Relaxed surfaces of LuMoO4 (C2/c)

Miller indices refer to the conventional cell with roughly a = 6.9 Å, b = 10.9 Å, c = 5.1 Å, beta = 131.1°. A slab's termination, or an adsorbate's site, needn't be the most stable one. Unless it was free, the lattice is the bulk crystal's, which may come from another functional.

A (010) slab with H added as an adsorbate (1 H, 8 Lu, 8 Mo and 32 O atoms, net moment 1 μB), relaxed in r2SCAN+U with the first 16 atoms held:
49
Lattice="5.1892 0 0 0.9117 10.014 0 0 0 25.1646" pbc="T T F"
O 1.169 0.198 6.348
O 4.233 2.319 6.35
O 1.627 5.21 6.348
O 4.686 7.32 6.35
Lu 2.929 3.763 7.345
Lu 3.385 8.768 7.345
Mo 5.297 1.258 7.369
Mo 5.753 6.265 7.372
O 3.95 0.146 8.166
O 1.455 2.369 8.166
O 4.404 5.154 8.169
O 1.912 7.375 8.169
O 4.105 2.709 9.028
O 1.749 4.812 9.026
O 4.564 7.716 9.028
O 2.208 9.818 9.026
Mo 5.521 3.761 9.71
Mo 5.985 8.762 9.708
Lu 2.706 1.259 10.055
Lu 3.154 6.258 10.051
O 4.397 0.044 10.849
O 1 2.459 10.843
O 4.857 5.056 10.856
O 1.459 7.469 10.859
O 1.809 0.048 11.806
O 3.59 2.468 11.816
O 2.269 5.061 11.807
O 4.055 7.465 11.802
Lu 5.297 1.26 12.598
Lu 5.75 6.248 12.632
Mo 3.436 8.776 12.934
Mo 2.914 3.766 12.964
O 1.522 2.649 13.636
O 4.79 9.881 13.639
O 4.292 4.863 13.688
O 2.043 7.66 13.673
O 1.765 5.071 14.433
O 4.59 7.418 14.43
O 1.361 0.116 14.464
O 4.038 2.387 14.474
Mo 3.053 6.399 15.12
Mo 2.692 1.254 15.252
Lu 0.341 3.732 15.304
Lu 5.984 8.787 15.339
O 3.785 0.249 16.307
O 1.602 2.267 16.306
O 4.208 5.138 16.412
O 2.137 7.422 16.356
H 4.129 5.384 17.337

A (010) slab with H added as an adsorbate (1 H, 8 Lu, 8 Mo and 32 O atoms, net moment 1 μB), relaxed in r2SCAN+U with the first 16 atoms held:
49
Lattice="5.1892 0 0 0.9117 10.014 0 0 0 25.1646" pbc="T T F"
O 1.169 0.198 6.348
O 4.233 2.319 6.35
O 1.627 5.21 6.348
O 4.686 7.32 6.35
Lu 2.929 3.763 7.345
Lu 3.385 8.768 7.345
Mo 5.297 1.258 7.369
Mo 5.753 6.265 7.372
O 3.95 0.146 8.166
O 1.455 2.369 8.166
O 4.404 5.154 8.169
O 1.912 7.375 8.169
O 4.105 2.709 9.028
O 1.749 4.812 9.026
O 4.564 7.716 9.028
O 2.208 9.818 9.026
Mo 5.976 8.774 9.703
Mo 5.509 3.779 9.763
Lu 2.752 1.258 9.985
Lu 3.095 6.277 9.985
O 1.387 7.453 10.839
O 4.465 0.074 10.856
O 1.342 2.64 11.062
O 4.509 4.9 11.069
O 1.877 0.047 11.784
O 3.798 2.358 11.79
O 2.007 5.17 11.801
O 3.992 7.496 11.756
Mo 2.88 3.75 12.463
Lu 0.266 1.259 12.628
Lu 5.536 6.287 12.598
Mo 3.377 8.769 12.944
O 1.971 7.684 13.555
O 1.641 2.868 13.68
O 3.972 4.869 13.701
O 4.834 9.783 13.663
O 1.427 0.153 14.436
O 4.268 2.168 14.535
O 4.593 7.307 14.528
O 1.447 5.353 14.924
Mo 2.887 1.128 15.266
Mo 3.33 6.054 15.302
Lu 0.925 8.719 15.29
Lu 0.452 3.465 15.393
H 0.955 6.004 15.453
O 2.322 7.359 16.197
O 1.8 2.158 16.342
O 3.896 0.096 16.354
O 4.226 5.043 16.409

A (010) slab with H added as an adsorbate (1 H, 8 Lu, 8 Mo and 32 O atoms, net moment 1 μB), relaxed in r2SCAN+U with the first 16 atoms held:
49
Lattice="5.1892 0 0 0.9117 10.014 0 0 0 25.1646" pbc="T T F"
O 1.169 0.198 6.348
O 4.233 2.319 6.35
O 1.627 5.21 6.348
O 4.686 7.32 6.35
Lu 2.929 3.763 7.345
Lu 3.385 8.768 7.345
Mo 5.297 1.258 7.369
Mo 5.753 6.265 7.372
O 3.95 0.146 8.166
O 1.455 2.369 8.166
O 4.404 5.154 8.169
O 1.912 7.375 8.169
O 4.105 2.709 9.028
O 1.749 4.812 9.026
O 4.564 7.716 9.028
O 2.208 9.818 9.026
Mo 5.52 3.763 9.709
Mo 5.985 8.763 9.708
Lu 2.704 1.26 10.054
Lu 3.154 6.259 10.052
O 4.397 0.045 10.85
O 1 2.46 10.842
O 4.858 5.058 10.856
O 1.46 7.471 10.859
O 1.812 0.05 11.809
O 3.592 2.468 11.813
O 2.267 5.06 11.803
O 4.056 7.466 11.803
Lu 5.3 1.262 12.595
Lu 5.753 6.25 12.634
Mo 3.441 8.778 12.936
Mo 2.917 3.768 12.961
O 1.529 2.65 13.632
O 4.796 9.88 13.638
O 4.295 4.859 13.684
O 2.044 7.664 13.675
O 1.77 5.075 14.426
O 4.591 7.421 14.432
O 1.368 0.121 14.471
O 4.048 2.385 14.471
Mo 3.056 6.396 15.122
Mo 2.704 1.255 15.253
Lu 0.349 3.731 15.298
Lu 0.803 8.786 15.339
O 3.79 0.25 16.309
O 1.621 2.283 16.304
O 4.198 5.108 16.406
O 2.132 7.413 16.357
H 4.049 5.265 17.342

A (010) slab (8 Lu, 8 Mo and 32 O atoms), relaxed in r2SCAN+U with the first 16 atoms held:
48
Lattice="5.1892 0 0 0.9117 10.014 0 0 0 25.1646" pbc="T T F"
O 1.169 0.198 6.348
O 4.233 2.319 6.35
O 1.627 5.21 6.348
O 4.686 7.32 6.35
Lu 2.929 3.763 7.345
Lu 3.385 8.768 7.345
Mo 5.297 1.258 7.369
Mo 5.753 6.265 7.372
O 3.95 0.146 8.166
O 1.455 2.369 8.166
O 4.404 5.154 8.169
O 1.912 7.375 8.169
O 4.105 2.709 9.028
O 1.749 4.812 9.026
O 4.564 7.716 9.028
O 2.208 9.818 9.026
Mo 5.522 3.761 9.709
Mo 5.98 8.768 9.709
Lu 2.7 1.258 10.053
Lu 3.157 6.265 10.053
O 4.404 0.056 10.847
O 0.998 2.459 10.847
O 4.859 5.062 10.848
O 1.456 7.467 10.849
O 1.811 0.057 11.822
O 3.591 2.458 11.821
O 2.264 5.062 11.816
O 4.05 7.466 11.817
Lu 5.295 1.256 12.613
Lu 5.752 6.265 12.614
Mo 2.925 3.761 12.957
Mo 3.389 8.767 12.958
O 1.509 2.708 13.639
O 4.339 4.817 13.64
O 1.976 7.712 13.643
O 4.806 9.819 13.638
O 1.356 0.144 14.502
O 4.044 2.373 14.5
O 1.803 5.154 14.488
O 4.506 7.377 14.492
Mo 2.699 1.259 15.298
Lu 5.521 3.765 15.32
Mo 3.154 6.265 15.286
Lu 5.979 8.766 15.322
O 3.764 0.2 16.316
O 1.636 2.32 16.317
O 4.227 5.221 16.313
O 2.081 7.306 16.316
